Crystal record: Y2TlInO2Se2 (Pmm2)

This crystal was built from YTlOSe (Pmm2; itself a randomly generated crystal) by making a 1 + 1 superlattice of Tl and In (001) planes (on the ordered crystal's own axes).

How was it computed?
The geometry is from PBE (VASP, 520 eV cutoff) under symmetry constraints. Single-point runs followed with the hybrid PBE0@PBE (GPAW). Values from the machine-learned potential MACE-MPA-0 follow a separate relaxation.

Computing times, on virtual CPUs of a shared server
Method | k-points | One run
PBE (VASP) | 6×5×2 | not given
r2SCAN (VASP) | 6×5×2 | not given
PBE0@PBE (GPAW) | 4×3×1 | 80 s on 4 CPUs
MACE-MPA-0 | n/a | under 1 s on 1 CPU
One run is the wall time to compute the 8-atom cell from scratch, at fixed geometry with those k-points, plus any analysis of its bands, orbitals and charges, which differs between methods.

A machine-learned potential finds that this structure, once disturbed, distorts and gains at least 227 meV per atom. The PBE0@PBE k-mesh misses a band edge, which was reached by a step of 0.18 eV along the PBE bands. Spin-orbit coupling is left out of the properties listed below, though the crystal holds Tl.

Where are the atoms?
The crystal is orthorhombic (Pmm2). Its primitive cell in POSCAR format:
Y2TlInO2Se2
1.0
3.815 0 0
0 4.6304 0
0 0 13.1914
O Se Y In Tl
2 2 2 1 1
Direct
0.5 0 0.4032
0.5 0 0.9139
0 0.5 0.106
0 0.5 0.5953
0 0 0.4744
0 0 0.9847
0.5 0.5 0.2794
0.5 0.5 0.773

What is known of its stability?
At 0 K, MACE-MPA-0 finds it unstable, with imaginary vibration at the zone centre (down to 29i cm⁻¹).

What does the calculation predict?
Property | Method and value
Band gap (eV) | PBE gives 0.35, PBE0@PBE gives 1.57
Formation energy (eV/atom) | PBE gives −1.638, MACE-MPA-0 gives −1.686
Volume per atom (Å³) | PBE gives 29.13, MACE-MPA-0 gives 29.56
Harmonic-mean electron mass (m_e) | PBE gives 0.378

In PBE the gap is indirect; the valence edge is mainly Se p, O p and In s.